Relaxed structures: Fm-3m LiI(110) on Pnma MgB4(101)

3 cells of LiI(110) on 2 of MgB4(101), with [1-10] along [010]; the film is strained by +3.7% and +2.7% in the plane and −1.5% along its normal. The learned potential PET-MAD placed the film on the substrate, for up to three pairs of terminations. DFT then relaxed up to 6 Å on each side of the interface, with the rest of the substrate held and the rest of the film rigid, and the same atoms of each slab alone.

The interface (160 B, 27 I, 27 Li and 40 Mg atoms), relaxed in r2SCAN+rVV10:
254
Lattice="4.3772 0 0 0 18.3903 0 0 0 53.76" pbc="T T F"
Mg 1.054 3.664 6.918
Mg 1.054 12.859 6.918
B 1.095 1.339 7.003
Mg 3.278 8.069 7.027
B 1.095 10.534 7.003
Mg 3.278 17.265 7.027
B 2.468 0.978 7.736
B 4.099 0.983 7.734
B 3.278 4.794 7.689
B 2.468 10.173 7.736
B 4.099 10.178 7.734
B 3.278 13.989 7.689
B 1.091 7.323 7.943
B 1.091 16.518 7.943
B 2.433 6.303 8.227
B 4.125 6.303 8.232
B 1.093 9.064 8.165
B 2.433 15.498 8.227
B 4.125 15.498 8.232
B 1.093 18.259 8.165
B 0.247 4.694 8.898
B 1.932 4.689 8.886
B 0.247 13.89 8.898
B 1.932 13.884 8.886
B 3.283 1.929 9.064
B 3.279 3.665 9.123
B 3.283 11.124 9.064
B 3.279 12.86 9.123
B 0.256 0.793 9.486
B 1.936 0.791 9.484
B 1.092 6.197 9.453
B 0.256 9.988 9.486
B 1.936 9.987 9.484
B 1.092 15.393 9.453
Mg 3.284 7.725 10.054
Mg 3.284 16.92 10.054
Mg 1.097 2.892 10.331
Mg 1.097 12.087 10.331
B 3.284 0.847 10.514
B 3.284 10.042 10.514
B 1.094 6.79 11.1
B 1.094 15.985 11.1
Mg 3.286 4.773 11.209
Mg 3.286 13.968 11.209
Mg 1.094 9.086 11.616
Mg 1.094 18.281 11.616
B 3.283 1.475 12.129
B 2.443 6.842 12.145
B 4.123 6.842 12.145
B 3.283 10.67 12.129
B 2.443 16.037 12.145
B 4.123 16.037 12.145
B 1.094 3.997 12.45
B 1.094 13.192 12.45
B 1.094 5.732 12.589
B 1.094 14.928 12.589
B 2.443 2.99 12.697
B 4.123 2.99 12.697
B 2.443 12.185 12.697
B 4.123 12.185 12.697
B 0.254 1.376 13.319
B 1.934 1.376 13.319
B 0.254 10.571 13.319
B 1.934 10.571 13.319
B 3.283 7.829 13.428
B 3.283 17.024 13.428
B 3.283 0.369 13.566
B 3.283 9.564 13.566
B 1.094 2.891 13.887
B 0.254 6.719 13.871
B 1.934 6.719 13.871
B 1.094 12.086 13.887
B 0.254 15.914 13.871
B 1.934 15.914 13.871
Mg 3.283 4.475 14.4
Mg 3.283 13.67 14.4
Mg 1.094 8.783 14.792
Mg 1.094 17.978 14.792
B 3.283 6.778 14.906
B 3.283 15.973 14.906
B 1.094 3.532 15.506
B 1.094 12.727 15.506
Mg 3.283 1.527 15.62
Mg 3.283 10.722 15.62
Mg 1.094 5.835 16.012
Mg 1.094 15.03 16.012
B 2.443 3.591 16.541
B 4.123 3.591 16.541
B 3.283 7.419 16.525
B 2.443 12.786 16.541
B 4.123 12.786 16.541
B 3.283 16.614 16.525
B 1.094 0.746 16.846
B 1.094 9.941 16.846
B 1.094 2.481 16.985
B 1.094 11.677 16.985
B 2.443 8.934 17.093
B 4.123 8.934 17.093
B 2.443 18.129 17.093
B 4.123 18.129 17.093
B 0.254 7.32 17.715
B 1.934 7.32 17.715
B 0.254 16.515 17.715
B 1.934 16.515 17.715
B 3.283 4.578 17.824
B 3.283 13.773 17.824
B 3.283 6.313 17.962
B 3.283 15.508 17.962
B 0.254 3.468 18.267
B 1.934 3.468 18.267
B 1.094 8.835 18.283
B 0.254 12.663 18.267
B 1.934 12.663 18.267
B 1.094 18.03 18.283
Mg 3.283 1.224 18.796
Mg 3.283 10.419 18.796
Mg 1.094 5.532 19.188
Mg 1.094 14.727 19.188
B 3.283 3.527 19.302
B 3.283 12.722 19.302
B 1.094 0.281 19.902
B 1.094 9.476 19.902
Mg 3.283 7.471 20.016
Mg 3.283 16.666 20.016
Mg 1.094 2.584 20.408
Mg 1.094 11.779 20.408
B 2.443 0.34 20.937
B 4.123 0.34 20.937
B 3.283 4.168 20.921
B 2.443 9.535 20.937
B 4.123 9.535 20.937
B 3.283 13.363 20.921
B 1.094 6.69 21.242
B 1.094 15.885 21.242
B 1.094 8.426 21.381
B 1.094 17.621 21.381
B 2.443 5.683 21.489
B 4.123 5.683 21.489
B 2.443 14.878 21.489
B 4.123 14.878 21.489
B 0.254 4.069 22.111
B 1.934 4.069 22.111
B 0.254 13.264 22.111
B 1.934 13.264 22.111
B 3.283 1.327 22.219
B 3.283 10.522 22.219
B 3.283 3.062 22.358
B 3.283 12.258 22.358
B 0.254 0.217 22.663
B 1.934 0.217 22.663
B 1.094 5.584 22.679
B 0.254 9.412 22.663
B 1.934 9.412 22.663
B 1.094 14.78 22.679
Mg 3.292 7.149 23.203
Mg 3.276 16.335 23.221
Mg 1.086 2.277 23.609
Mg 1.092 11.465 23.62
B 3.28 0.252 23.698
B 3.283 9.469 23.701
B 1.102 6.244 24.28
B 1.084 15.414 24.286
Mg 3.273 13.368 24.495
Mg 3.275 4.147 24.571
Mg 1.107 8.552 24.814
Mg 1.087 17.72 24.818
B 3.27 0.86 25.328
B 2.454 6.276 25.305
B 4.131 6.279 25.305
B 3.296 10.084 25.334
B 2.43 15.462 25.326
B 4.114 15.464 25.324
B 1.082 3.401 25.658
B 1.114 12.609 25.679
B 1.099 5.153 25.768
B 1.084 14.353 25.765
B 2.436 2.398 25.929
B 4.098 2.397 25.919
B 4.155 11.574 25.892
B 2.472 11.614 25.966
B 0.238 0.792 26.518
B 1.921 0.792 26.52
B 0.275 9.977 26.534
B 1.962 9.988 26.541
B 3.295 7.222 26.624
B 3.274 16.439 26.603
B 3.304 8.971 26.808
B 3.269 18.174 26.824
B 0.269 6.163 27.045
B 1.946 6.159 27.046
B 1.912 15.333 27.037
B 1.065 2.301 27.079
B 1.115 11.502 27.128
B 0.264 15.357 27.053
Mg 3.719 13.001 27.669
Mg 1.119 8.287 27.918
Mg 1.081 17.45 27.945
B 3.3 5.851 27.97
B 3.262 15.237 27.967
Li 3.277 1.871 28.17
Mg 1.103 4.248 28.252
Li 1.248 11.447 29.579
I 3.111 16.302 29.993
Li 2.998 5.893 30.438
I 2.224 8.997 30.411
I 2.709 3.085 30.65
I 0.339 12.503 32.035
I 0.46 6.137 32.503
Li 0.409 15.471 32.543
I 0.596 0.02 32.586
Li 0.509 2.833 32.56
Li 0.427 9.025 32.612
Li 2.683 12.355 34.225
Li 2.758 0.058 34.405
I 2.623 15.284 34.431
Li 2.67 6.014 34.544
I 2.634 9.35 34.459
I 2.653 3.131 34.619
I 0.448 0.055 36.592
Li 0.448 3.12 36.592
I 0.448 6.185 36.592
Li 0.448 9.25 36.592
I 0.448 12.316 36.592
Li 0.448 15.381 36.592
Li 2.636 0.055 38.672
I 2.636 3.12 38.672
Li 2.636 6.185 38.672
I 2.636 9.25 38.672
Li 2.636 12.316 38.672
I 2.636 15.381 38.672
I 0.448 0.055 40.751
Li 0.448 3.12 40.751
I 0.448 6.185 40.751
Li 0.448 9.25 40.751
I 0.448 12.316 40.751
Li 0.448 15.381 40.751
Li 2.635 0.067 42.71
Li 2.635 6.197 42.71
Li 2.635 12.327 42.71
I 2.633 3.12 42.795
I 2.633 9.25 42.795
I 2.633 15.38 42.795
I 0.451 0.057 44.835
I 0.451 6.187 44.835
I 0.451 12.317 44.835
Li 0.459 3.133 45.121
Li 0.459 9.263 45.121
Li 0.459 15.393 45.121
Li 2.64 0.068 46.533
Li 2.64 6.198 46.533
Li 2.64 12.328 46.533
I 2.646 3.118 46.967
I 2.646 9.248 46.967
I 2.646 15.378 46.967

The strained slab of Fm-3m LiI(110) alone (27 I and 27 Li atoms), relaxed in r2SCAN+rVV10:
54
Lattice="4.3772 0 0 0 18.3903 0 0 0 30.24" pbc="T T F"
I 2.637 3.363 6.785
I 2.657 9.229 6.862
I 2.664 15.207 6.86
Li 2.651 6.118 7.313
Li 2.657 12.011 7.34
Li 2.657 17.896 7.393
Li 0.441 3.267 8.53
Li 0.47 9.202 8.743
Li 0.474 15.271 8.768
I 0.473 0.102 8.912
I 0.468 6.251 9.044
I 0.468 12.283 9.009
I 2.684 3.123 11.029
I 2.672 15.389 11.016
Li 2.676 0.168 11.129
Li 2.67 6.146 11.131
I 2.672 9.27 11.059
Li 2.667 12.261 11.147
I 0.487 0.064 13.08
Li 0.487 3.129 13.08
I 0.487 6.194 13.08
Li 0.487 9.259 13.08
I 0.487 12.324 13.08
Li 0.487 15.389 13.08
Li 2.676 0.064 15.16
I 2.676 3.129 15.16
Li 2.676 6.194 15.16
I 2.676 9.259 15.16
Li 2.676 12.324 15.16
I 2.676 15.389 15.16
I 0.487 0.064 17.239
Li 0.487 3.129 17.239
I 0.487 6.194 17.239
Li 0.487 9.259 17.239
I 0.487 12.324 17.239
Li 0.487 15.389 17.239
Li 2.674 0.076 19.199
Li 2.674 6.206 19.199
Li 2.674 12.336 19.199
I 2.673 3.128 19.284
I 2.673 9.258 19.284
I 2.673 15.388 19.284
I 0.49 0.065 21.323
I 0.49 6.195 21.323
I 0.49 12.325 21.323
Li 0.498 3.141 21.609
Li 0.498 9.271 21.609
Li 0.498 15.401 21.609
Li 2.679 0.077 23.021
Li 2.679 6.207 23.021
Li 2.679 12.337 23.021
I 2.685 3.127 23.455
I 2.685 9.257 23.455
I 2.685 15.387 23.455
